Relaxed structures from a DFT study of Y in place of Hf paired with a vacancy of O at the head-to-tail 90° domain wall on (011) in polar orthorhombic (Pca21) Hf0.5Zr0.5O2

They can include metastable forms and reference structures, such as a clean host or a free molecule. Learned potentials proposed many of the starting structures, and made any amorphous part.

The defect with the wall at one place (Hf43O175YZr44, charge +1), relaxed in r2SCAN+rVV10:
263
Lattice="7.1427 5.2514 0 0 10.5027 0 3.5713 -0.0123 39.4817" pbc="T T T"
O 1.473 3.408 0.306
O 1.473 8.659 0.307
O 4.942 3.736 0.782
O 1.524 6.108 0.795
O 4.942 8.988 0.783
O 1.525 11.36 0.795
Zr 3.22 2.51 0.933
Zr 3.22 7.762 0.932
Zr 6.759 7.953 0.871
Zr 6.759 13.204 0.87
O 5.083 6.365 0.996
O 5.084 11.616 0.996
O 6.839 9.701 2.188
O 6.838 14.952 2.187
O 2.999 4.117 2.496
O 3 9.369 2.496
Hf 4.892 5.068 2.628
O 7.181 7.098 2.644
Hf 4.892 10.32 2.628
O 7.181 12.35 2.644
O 3.204 6.71 2.736
O 3.204 11.961 2.737
Hf 1.362 5.423 2.768
Hf 1.362 10.674 2.768
O 4.988 8.593 3.885
O 4.988 13.844 3.885
Zr 3.038 2.78 4.422
O 1.193 3.823 4.359
O 5.417 5.962 4.369
Zr 3.038 8.031 4.422
O 1.193 9.074 4.359
O 5.417 11.213 4.369
O 1.451 1.195 4.622
O 1.451 6.446 4.622
Zr 6.694 7.722 4.57
Zr 6.694 12.973 4.569
O 3.207 4.531 5.691
O 3.207 9.782 5.691
O 3.696 7.167 6.147
O 6.508 9.308 6.145
O 3.696 12.418 6.147
O 6.508 14.559 6.145
Hf 1.228 5.082 6.208
Hf 1.228 10.334 6.208
Hf 4.904 5.413 6.339
Hf 4.904 10.665 6.34
O 6.774 6.653 6.407
O 6.774 11.905 6.407
O 1.399 3.339 7.442
O 1.399 8.59 7.442
O 4.721 3.842 7.938
O 1.875 5.949 7.928
O 4.721 9.093 7.938
O 1.874 11.2 7.928
Zr 6.565 8.033 8.008
Zr 6.564 13.284 8.007
Zr 3.1 2.469 8.117
Zr 3.1 7.721 8.117
O 4.981 6.454 8.204
O 4.98 11.705 8.204
O 6.75 4.517 9.307
O 6.75 9.768 9.306
O 2.922 4.05 9.718
O 7.254 7.154 9.717
O 2.923 9.302 9.718
O 7.255 12.406 9.716
Hf 4.759 5.093 9.781
Hf 4.76 10.345 9.782
Hf 1.324 5.402 9.911
Hf 1.324 10.653 9.911
O 3.165 6.662 9.975
O 3.164 11.914 9.975
O 4.929 3.373 11.064
O 4.93 8.623 11.064
O 1.199 3.818 11.521
O 5.35 5.994 11.495
O 1.2 9.07 11.521
O 5.351 11.244 11.494
Zr 2.987 2.741 11.595
Zr 2.988 7.993 11.595
Zr 6.661 7.752 11.672
Zr 6.661 13.005 11.671
O 1.389 1.164 11.779
O 1.389 6.416 11.778
O 3.173 4.412 13.103
O 3.173 9.663 13.104
O 6.53 4.086 13.216
O 6.53 9.335 13.218
O 3.578 1.816 13.315
O 3.576 7.067 13.316
Hf 8.309 10.35 13.389
Hf 8.31 15.602 13.391
Hf 4.91 5.38 13.478
O 6.662 6.703 13.487
Hf 4.91 10.631 13.482
O 6.659 11.955 13.483
O 1.373 3.416 14.701
O 1.374 8.668 14.7
O 8.501 6.112 15.148
O 8.483 11.361 15.147
Zr 3.223 2.679 15.21
O 5.041 3.715 15.163
Zr 3.225 7.937 15.209
O 5.037 8.972 15.165
O 4.904 6.345 15.339
Zr 6.762 7.77 15.261
O 4.904 11.594 15.34
Zr 6.767 13.011 15.261
O 3.15 4.428 16.57
O 3.148 9.677 16.589
O 6.981 4.115 16.869
O 6.976 9.376 16.868
O 2.83 1.829 17.007
Hf 5.095 5.057 16.954
O 2.808 7.088 16.998
Hf 5.089 10.321 16.978
Hf 8.623 5.417 17.107
O 6.785 6.719 17.077
Hf 8.625 10.666 17.103
O 6.775 11.969 17.081
O 4.998 3.36 18.291
O 5.001 8.608 18.279
O 4.579 5.98 18.698
O 8.784 9.062 18.727
O 4.587 11.221 18.737
O 8.773 14.312 18.741
Zr 6.949 8.025 18.763
Zr 6.941 13.261 18.768
Zr 3.286 2.462 18.914
Zr 3.28 7.737 18.902
O 8.528 6.422 18.973
O 8.521 11.675 18.969
O 6.78 4.504 20.084
O 6.777 9.768 20.09
O 3.46 4.052 20.514
O 6.311 7.156 20.496
O 3.459 9.304 20.521
O 6.303 12.388 20.52
Hf 8.743 5.07 20.572
Hf 5.071 5.412 20.605
Hf 8.752 10.325 20.558
O 3.198 6.665 20.737
Hf 5.067 10.642 20.687
O 3.186 1.39 20.759
O 8.551 8.569 21.795
O 8.592 13.826 21.838
O 5.257 3.794 22.287
O 8.086 5.947 22.324
O 5.228 9.051 22.323
O 8.179 11.209 22.323
Zr 3.358 2.745 22.36
Zr 3.403 7.999 22.375
O 5.009 6.417 22.475
Zr 6.851 7.698 22.48
Zr 6.894 12.904 22.467
O 4.982 11.655 22.566
O 3.217 4.503 23.606
O 3.199 9.738 23.688
Hf 5.243 4.983 23.934
O 7.065 3.982 24.039
O 2.713 1.907 24.091
O 7.054 9.273 24.075
O 2.952 7.019 24.18
Hf 5.201 10.313 24.164
Hf 8.641 5.435 24.292
Hf 8.649 10.657 24.309
O 6.779 11.895 24.339
O 6.668 6.57 24.42
O 5.006 8.525 25.419
O 4.956 3.672 25.535
O 4.575 11.29 25.849
O 8.827 14.395 25.829
O 8.862 9.142 25.854
Zr 7.004 8.047 25.997
Zr 6.956 13.318 25.984
Zr 3.297 2.482 26.122
O 8.607 6.493 26.146
Zr 3.2 7.887 26.079
O 8.545 11.767 26.139
O 6.927 4.528 27.153
O 6.798 9.847 27.153
O 3.406 3.995 27.704
O 3.321 6.67 27.739
O 6.34 7.2 27.66
O 3.489 9.36 27.657
Hf 8.772 10.347 27.745
O 6.255 12.466 27.683
Hf 8.774 5.123 27.791
O 3.238 1.413 27.947
Hf 5.096 10.692 27.893
Y 5.136 5.317 27.975
O 8.604 13.814 28.911
O 8.541 8.598 28.969
O 5.289 9.118 29.43
O 8.156 11.225 29.446
O 8.092 5.945 29.482
Zr 3.431 8.033 29.543
Zr 3.399 2.782 29.579
O 5.271 3.78 29.58
Zr 6.863 7.722 29.695
O 5.027 11.696 29.742
Zr 6.905 12.965 29.699
O 4.974 6.527 29.85
O 3.23 9.792 30.747
O 3.226 4.559 30.781
O 9.824 12.451 31.249
O 7.106 4.036 31.259
O 9.863 7.163 31.271
O 7.077 9.302 31.253
Hf 5.217 10.336 31.335
Hf 5.228 5.085 31.364
Hf 8.679 5.412 31.493
Hf 8.675 10.671 31.473
O 6.816 11.894 31.529
O 6.836 6.634 31.552
O 5.029 8.575 32.519
O 5.039 3.333 32.559
O 4.535 5.947 33.047
O 8.868 9.104 33.041
O 4.545 11.194 33.037
Zr 7.018 8.037 33.14
Zr 7.021 13.287 33.143
O 8.871 14.362 33.052
Zr 3.333 7.723 33.25
Zr 3.337 2.471 33.267
O 8.609 6.467 33.344
O 8.604 11.715 33.329
O 6.825 4.533 34.396
O 6.822 9.782 34.394
O 3.511 4.049 34.831
O 6.305 7.162 34.828
O 3.518 9.298 34.825
O 6.313 12.409 34.831
Hf 8.82 5.095 34.922
Hf 8.816 10.348 34.916
Hf 5.107 5.403 35.049
Hf 5.109 10.653 35.049
O 3.28 1.404 35.106
O 3.271 6.657 35.102
O 8.639 8.611 36.151
O 8.64 13.863 36.153
O 5.231 3.821 36.624
O 8.216 5.995 36.614
O 5.231 9.073 36.625
O 8.215 11.244 36.612
Zr 3.439 2.746 36.736
Zr 3.44 7.995 36.731
Zr 6.91 7.755 36.807
Zr 6.91 13.005 36.809
O 5.046 6.423 36.904
O 5.048 11.675 36.907
O 10.391 9.679 38.19
O 10.391 14.931 38.189
O 7.041 4.1 38.303
O 7.042 9.351 38.304
O 9.984 7.073 38.443
O 9.984 12.324 38.441
Hf 5.26 5.098 38.521
Hf 5.259 10.349 38.521
Hf 8.655 5.384 38.625
O 6.916 6.71 38.612
Hf 8.655 10.635 38.624
O 6.918 11.961 38.613

The defect with the wall at one place (Hf43O175YZr44, charge +1), relaxed in r2SCAN+rVV10:
263
Lattice="7.1427 5.2514 0 0 10.5027 0 3.5713 -0.0123 39.4817" pbc="T T T"
O 1.45 3.422 0.326
O 1.45 8.673 0.327
O 4.926 3.72 0.788
O 1.461 6.118 0.772
Zr 6.742 7.941 0.835
O 4.931 8.977 0.79
O 1.479 11.367 0.771
Zr 6.744 13.185 0.835
Zr 3.2 2.515 0.886
Zr 3.206 7.776 0.886
O 5.062 6.35 0.964
O 5.062 11.598 0.965
O 6.818 9.68 2.216
O 6.817 14.935 2.197
O 2.986 4.122 2.494
O 2.99 9.383 2.492
Hf 4.872 5.062 2.58
O 7.156 7.092 2.624
Hf 4.878 10.326 2.603
O 7.134 12.335 2.633
Hf 1.343 5.423 2.732
O 3.18 6.726 2.701
Hf 1.341 10.672 2.728
O 3.19 11.976 2.705
O 4.965 8.614 3.905
O 4.968 13.869 3.917
O 5.386 5.986 4.324
Zr 3.025 2.764 4.394
O 1.194 3.814 4.366
Zr 3.017 8.03 4.388
O 1.183 9.068 4.352
O 5.377 11.228 4.363
Zr 6.687 7.744 4.528
Zr 6.68 12.971 4.54
O 1.445 1.178 4.594
O 1.438 6.428 4.598
O 3.185 4.51 5.71
O 3.189 9.774 5.716
O 3.654 7.163 6.121
O 6.507 9.311 6.147
O 3.662 12.395 6.145
O 6.506 14.562 6.139
Hf 1.224 5.077 6.199
Hf 4.895 5.418 6.231
Hf 1.214 10.332 6.184
Hf 4.898 10.648 6.313
O 6.767 6.672 6.362
O 6.779 11.9 6.385
O 1.415 8.575 7.421
O 1.374 3.33 7.464
O 4.71 3.8 7.913
O 4.739 9.057 7.949
O 1.786 11.217 7.948
O 1.879 5.954 7.95
Zr 6.563 8.005 8.001
Zr 6.608 13.254 7.985
Zr 3.072 2.409 8.092
O 4.957 6.424 8.1
Zr 3.115 7.706 8.106
O 4.984 11.662 8.191
O 6.749 4.509 9.231
O 6.767 9.744 9.315
Hf 4.723 4.99 9.56
O 2.901 3.99 9.664
O 2.912 9.28 9.701
O 7.253 12.416 9.717
O 7.012 7.026 9.806
Hf 4.765 10.321 9.79
Hf 1.325 5.441 9.918
Hf 1.317 10.664 9.934
O 3.299 6.578 10.045
O 3.188 11.902 9.965
O 4.96 8.533 11.046
O 5.011 3.678 11.159
O 1.14 3.899 11.456
O 1.105 9.149 11.48
O 5.392 11.297 11.475
Zr 3.011 2.822 11.61
Zr 2.963 8.055 11.622
Zr 6.766 7.895 11.705
Zr 6.67 12.992 11.748
O 1.421 1.272 11.764
O 1.36 6.5 11.772
O 3.04 4.536 12.778
O 3.168 9.855 12.779
O 3.711 1.971 13.309
O 6.561 4.003 13.329
O 3.626 7.208 13.287
O 6.478 9.368 13.283
O 6.646 6.678 13.365
Hf 8.336 10.382 13.417
Hf 8.338 15.606 13.371
Hf 4.871 10.7 13.519
Y 4.83 5.325 13.601
O 6.729 11.924 13.573
O 1.363 3.319 14.537
O 1.426 8.606 14.595
O 1.811 0.73 15.072
O 1.875 5.953 15.108
O 4.678 9.126 15.056
O 4.696 3.787 15.206
Zr 6.536 8.04 15.168
Zr 6.569 13.293 15.205
Zr 3.062 2.469 15.326
Zr 3.104 7.729 15.321
O 4.94 11.704 15.368
O 4.993 6.535 15.476
O 6.741 4.567 16.407
O 6.737 9.799 16.373
O 2.861 4.043 16.885
O 7.286 7.207 16.875
O 2.89 9.309 16.879
O 7.246 12.422 16.897
Hf 4.739 5.093 16.991
Hf 4.75 10.343 16.962
Hf 8.435 5.427 17.099
Hf 8.431 10.67 17.12
O 3.152 1.398 17.155
O 3.132 6.641 17.178
O 4.938 8.581 18.145
O 4.928 3.34 18.185
O 5.432 5.954 18.674
O 8.239 9.117 18.678
O 5.422 11.2 18.663
O 8.243 14.362 18.667
Zr 2.947 2.79 18.77
Zr 2.95 8.043 18.766
Zr 6.634 7.729 18.876
Zr 6.63 12.98 18.893
O 8.506 6.47 18.955
O 8.501 11.725 18.971
O 3.143 4.539 20.023
O 3.145 9.788 20.021
O 3.655 1.912 20.457
O 6.457 4.055 20.457
Hf 8.294 5.102 20.542
O 3.662 7.168 20.454
O 6.45 9.304 20.452
Hf 8.29 10.352 20.548
Hf 4.861 5.409 20.675
O 6.697 6.664 20.728
Hf 4.858 10.659 20.675
O 6.687 11.913 20.732
O 8.47 8.617 21.78
O 8.471 13.868 21.778
O 8.895 5.998 22.239
O 8.893 11.253 22.24
O 4.737 3.826 22.25
O 4.737 9.078 22.252
Zr 3.057 2.508 22.435
Zr 3.057 7.76 22.434
Zr 6.528 8 22.358
Zr 6.529 13.254 22.362
O 4.922 6.428 22.531
O 4.92 11.68 22.533
O 6.719 4.432 23.818
O 6.719 9.684 23.817
O 2.926 4.106 23.929
O 2.926 9.356 23.929
Hf 4.708 5.102 24.147
O 7.126 7.078 24.067
Hf 4.708 10.353 24.147
O 7.126 12.329 24.069
O 3.049 1.463 24.239
O 3.051 6.715 24.238
Hf 8.456 5.389 24.25
Hf 8.456 10.64 24.251
O 4.923 3.4 25.414
O 4.923 8.651 25.415
O 4.87 6.099 25.903
O 8.598 8.979 25.891
O 4.87 11.351 25.903
O 8.598 14.231 25.891
Zr 3.177 2.501 26.041
Zr 3.177 7.753 26.04
Zr 6.78 7.945 25.977
Zr 6.78 13.197 25.979
O 8.454 6.356 26.104
O 8.456 11.608 26.104
O 6.7 4.441 27.295
O 6.7 9.693 27.295
O 3.397 4.108 27.605
O 3.397 9.359 27.605
Hf 8.648 5.059 27.735
Hf 8.648 10.311 27.735
O 3.191 1.448 27.845
O 3.191 6.7 27.845
O 6.357 7.09 27.752
O 6.357 12.341 27.752
Hf 5.035 5.415 27.876
Hf 5.035 10.665 27.875
O 8.551 8.584 28.992
O 8.551 13.835 28.992
Zr 3.359 2.771 29.529
O 5.203 3.814 29.468
O 8.121 5.953 29.476
Zr 3.358 8.022 29.529
O 5.203 9.065 29.467
O 8.121 11.204 29.476
O 4.944 6.437 29.73
Zr 6.845 7.713 29.677
O 4.944 11.688 29.73
Zr 6.845 12.964 29.677
O 3.189 4.522 30.799
O 3.188 9.773 30.798
O 7.031 4.047 31.253
Hf 5.168 5.073 31.316
O 9.842 7.158 31.255
O 7.031 9.298 31.253
Hf 5.168 10.324 31.316
O 9.842 12.409 31.255
Hf 8.635 5.404 31.447
Hf 8.635 10.656 31.447
O 6.764 6.644 31.515
O 6.764 11.895 31.515
O 4.996 3.33 32.549
O 4.996 8.581 32.549
O 4.521 5.94 33.035
O 8.818 9.084 33.045
O 4.52 11.191 33.035
O 8.818 14.336 33.046
Zr 6.974 8.024 33.114
Zr 6.974 13.275 33.114
Zr 3.295 2.46 33.225
Zr 3.295 7.711 33.225
O 8.557 6.445 33.311
O 8.558 11.696 33.312
O 6.788 4.508 34.414
O 6.788 9.76 34.412
O 3.473 4.041 34.825
O 6.283 7.146 34.825
O 3.474 9.293 34.825
O 6.282 12.397 34.824
Hf 8.779 5.084 34.889
Hf 8.778 10.336 34.889
Hf 5.072 5.393 35.018
Hf 5.072 10.644 35.018
O 3.23 1.402 35.083
O 3.231 6.653 35.083
O 8.607 8.614 36.171
O 8.608 13.866 36.171
O 5.196 3.811 36.629
O 8.186 5.984 36.602
O 5.197 9.062 36.628
O 8.185 11.235 36.601
Zr 3.408 2.733 36.702
Zr 3.408 7.984 36.702
Zr 6.877 7.743 36.779
Zr 6.877 12.996 36.778
O 5.006 6.408 36.886
O 5.006 11.659 36.886
O 10.364 9.655 38.21
O 10.365 14.907 38.209
O 7.007 4.077 38.324
O 7.008 9.326 38.327
O 9.96 7.059 38.423
O 9.958 12.312 38.422
Hf 5.227 5.092 38.498
Hf 5.228 10.342 38.496
Hf 8.628 5.371 38.585
O 6.875 6.694 38.595
Hf 8.628 10.623 38.589
O 6.878 11.946 38.591

The defect with the wall at one place (Hf43O175YZr44, charge +1), relaxed in r2SCAN+rVV10:
263
Lattice="7.1427 5.2514 0 0 10.5027 0 3.5713 -0.0123 39.4817" pbc="T T T"
O 1.444 3.416 0.302
O 1.444 8.667 0.302
O 4.92 3.729 0.772
O 1.479 6.113 0.771
Zr 6.735 7.942 0.843
O 4.92 8.98 0.772
O 1.479 11.364 0.771
Zr 6.735 13.194 0.843
Zr 3.196 2.516 0.897
Zr 3.196 7.767 0.897
O 5.057 6.355 0.968
O 5.057 11.606 0.968
O 6.814 9.688 2.183
O 6.814 14.94 2.184
O 2.981 4.121 2.485
O 2.981 9.373 2.484
Hf 4.872 5.068 2.603
O 7.144 7.088 2.627
Hf 4.872 10.319 2.601
O 7.145 12.34 2.628
Hf 1.338 5.421 2.737
O 3.179 6.717 2.708
Hf 1.338 10.672 2.737
O 3.179 11.968 2.708
O 4.965 8.595 3.88
O 4.965 13.847 3.881
O 1.175 3.814 4.349
O 1.177 9.066 4.349
Zr 3.018 2.774 4.396
O 5.386 5.961 4.355
Zr 3.018 8.025 4.397
O 5.387 11.213 4.354
Zr 6.672 7.717 4.544
Zr 6.674 12.971 4.545
O 1.434 1.184 4.6
O 1.435 6.435 4.6
O 3.188 4.521 5.688
O 3.189 9.774 5.685
O 3.675 7.16 6.136
O 6.49 9.302 6.136
O 3.673 12.412 6.135
O 6.492 14.555 6.136
Hf 1.21 5.075 6.186
Hf 1.212 10.328 6.188
Hf 4.886 5.407 6.317
Hf 4.886 10.661 6.312
O 6.761 6.651 6.388
O 6.761 11.903 6.388
O 1.386 3.33 7.433
O 1.388 8.583 7.428
O 4.705 3.834 7.936
O 1.862 5.939 7.918
O 4.7 9.084 7.933
O 1.86 11.192 7.921
Zr 6.552 8.026 7.986
Zr 6.554 13.28 7.988
Zr 3.088 2.458 8.097
Zr 3.085 7.703 8.095
O 4.972 6.443 8.189
O 4.971 11.696 8.186
O 6.745 4.527 9.268
O 6.74 9.78 9.257
O 2.901 4.04 9.716
O 7.246 7.159 9.715
O 2.898 9.283 9.72
Hf 4.745 10.325 9.745
O 7.262 12.418 9.708
Hf 4.753 5.078 9.766
Hf 1.305 5.403 9.887
Hf 1.309 10.656 9.894
O 3.174 6.647 9.97
O 3.17 11.898 9.969
O 4.941 3.339 11.021
O 4.941 8.603 11.043
O 1.125 3.829 11.504
O 5.41 5.948 11.496
O 1.132 9.088 11.524
O 5.413 11.209 11.464
Zr 2.959 2.767 11.564
Zr 2.963 8.008 11.565
Zr 6.649 7.702 11.67
Zr 6.655 12.98 11.667
O 1.387 1.178 11.773
O 1.385 6.431 11.766
O 3.158 4.5 12.891
O 3.147 9.742 12.904
O 3.638 1.892 13.284
O 6.475 4.039 13.292
O 3.644 7.116 13.285
O 6.491 9.286 13.29
Hf 8.312 10.323 13.344
Hf 4.883 10.634 13.381
Hf 8.315 15.58 13.37
Hf 4.88 5.368 13.466
O 6.729 6.632 13.536
O 6.708 11.909 13.515
O 1.39 3.331 14.607
O 8.457 13.839 14.615
O 1.769 0.751 15.135
O 4.791 3.749 15.131
O 1.661 5.988 15.101
O 4.776 8.977 15.07
Zr 3.041 7.672 15.228
Zr 6.615 7.93 15.157
Zr 6.564 13.18 15.176
Zr 3.109 2.445 15.266
O 4.917 11.602 15.258
O 4.936 6.338 15.351
O 2.891 9.274 16.628
O 6.721 9.604 16.62
Hf 4.69 10.187 16.731
O 2.934 4.029 16.786
O 6.754 4.367 16.762
O 7.116 7.046 16.899
Hf 4.728 5.057 16.985
O 6.949 12.219 16.967
Hf 8.476 5.394 17.128
O 3.053 6.668 17.068
Hf 8.427 10.651 17.103
O 3.303 1.278 17.256
O 4.904 3.316 18.289
O 4.844 8.953 18.404
O 8.532 9.068 18.636
O 4.904 6.215 18.691
O 8.67 14.347 18.682
Zr 6.708 7.981 18.822
Zr 6.853 13.335 18.803
Zr 3.022 2.667 18.854
O 8.398 6.463 18.935
Zr 3.171 7.751 18.915
O 8.486 11.707 18.931
O 6.765 9.715 20.038
O 6.704 4.555 20.07
O 3.349 4.179 20.375
O 3.191 1.49 20.548
O 3.264 9.288 20.503
O 6.295 12.408 20.459
Hf 8.64 5.119 20.588
O 6.284 7.17 20.6
Hf 8.601 10.369 20.595
Hf 5.012 5.455 20.73
O 3.185 6.707 20.691
Y 4.99 10.594 20.784
O 8.518 8.603 21.776
O 8.454 13.864 21.828
O 5.162 3.861 22.236
O 8.108 6.002 22.307
O 8.043 11.233 22.305
Zr 3.311 2.789 22.369
Zr 3.288 8.044 22.398
O 5.162 9.036 22.395
Zr 6.762 12.985 22.509
O 4.92 6.45 22.572
Zr 6.816 7.736 22.556
O 4.877 11.783 22.66
O 3.139 4.552 23.583
O 3.136 9.816 23.613
O 2.61 1.956 24.088
O 6.979 4.066 24.069
O 2.645 7.176 24.104
O 7.012 9.313 24.091
Hf 5.116 5.091 24.169
Hf 5.129 10.346 24.185
Hf 8.585 5.429 24.311
Hf 8.591 10.683 24.319
O 6.722 6.654 24.369
O 6.745 11.908 24.362
O 4.938 3.329 25.343
O 4.95 8.591 25.383
O 4.452 5.95 25.872
O 8.797 9.127 25.884
O 4.449 11.208 25.878
O 8.788 14.367 25.873
Zr 6.934 8.057 25.98
Zr 6.928 13.304 25.965
Zr 3.246 2.474 26.085
Zr 3.251 7.726 26.097
O 8.52 6.478 26.164
O 8.519 11.73 26.172
O 6.733 4.57 27.168
O 6.737 9.824 27.178
O 3.457 4.046 27.664
Hf 8.73 5.093 27.744
O 6.216 7.187 27.666
O 3.449 9.3 27.666
Hf 8.737 10.346 27.748
O 6.21 12.443 27.66
O 3.173 1.401 27.944
Hf 5.035 5.425 27.877
O 3.18 6.653 27.945
Hf 5.032 10.679 27.875
O 8.533 8.581 28.922
O 8.532 13.833 28.922
O 8.044 5.949 29.447
O 8.047 11.203 29.448
Zr 3.385 2.796 29.538
O 5.244 3.866 29.454
Zr 3.384 8.05 29.541
O 5.243 9.117 29.453
O 4.968 6.474 29.737
Zr 6.841 7.721 29.658
O 4.968 11.724 29.735
Zr 6.841 12.972 29.655
O 3.183 4.563 30.749
O 3.184 9.815 30.751
O 7.043 4.045 31.239
O 9.808 7.184 31.235
O 7.043 9.297 31.238
O 9.808 12.436 31.237
Hf 5.183 5.093 31.312
Hf 5.183 10.344 31.312
Hf 8.626 5.423 31.443
Hf 8.627 10.675 31.443
O 6.768 6.65 31.515
O 6.767 11.902 31.514
O 4.986 3.335 32.508
O 4.987 8.586 32.508
O 4.504 5.95 33.019
O 8.824 9.108 33.026
O 4.505 11.201 33.019
O 8.824 14.36 33.026
Zr 6.975 8.04 33.109
Zr 6.975 13.291 33.108
Zr 3.292 2.472 33.224
Zr 3.292 7.723 33.224
O 8.559 6.466 33.307
O 8.558 11.717 33.307
O 6.782 4.53 34.379
O 6.782 9.782 34.379
O 3.475 4.049 34.808
O 6.27 7.164 34.808
O 3.475 9.301 34.808
O 6.27 12.415 34.808
Hf 8.778 5.096 34.885
Hf 8.778 10.348 34.885
Hf 5.068 5.406 35.016
Hf 5.068 10.658 35.016
O 3.231 1.408 35.077
O 3.231 6.66 35.078
O 8.602 8.617 36.14
O 8.602 13.869 36.14
O 5.195 3.823 36.609
O 8.178 5.992 36.59
O 5.195 9.075 36.609
O 8.177 11.244 36.59
Zr 3.404 2.746 36.702
Zr 3.404 7.997 36.703
Zr 6.874 7.753 36.778
Zr 6.874 13.004 36.778
O 5.007 6.422 36.881
O 5.006 11.674 36.881
O 10.36 9.674 38.179
O 10.36 14.926 38.179
O 7.007 4.09 38.299
O 7.007 9.342 38.299
O 9.95 7.073 38.417
O 9.95 12.325 38.417
Hf 5.226 5.097 38.494
Hf 5.226 10.349 38.494
Hf 8.623 5.381 38.591
O 6.878 6.704 38.589
Hf 8.623 10.632 38.591
O 6.878 11.956 38.589
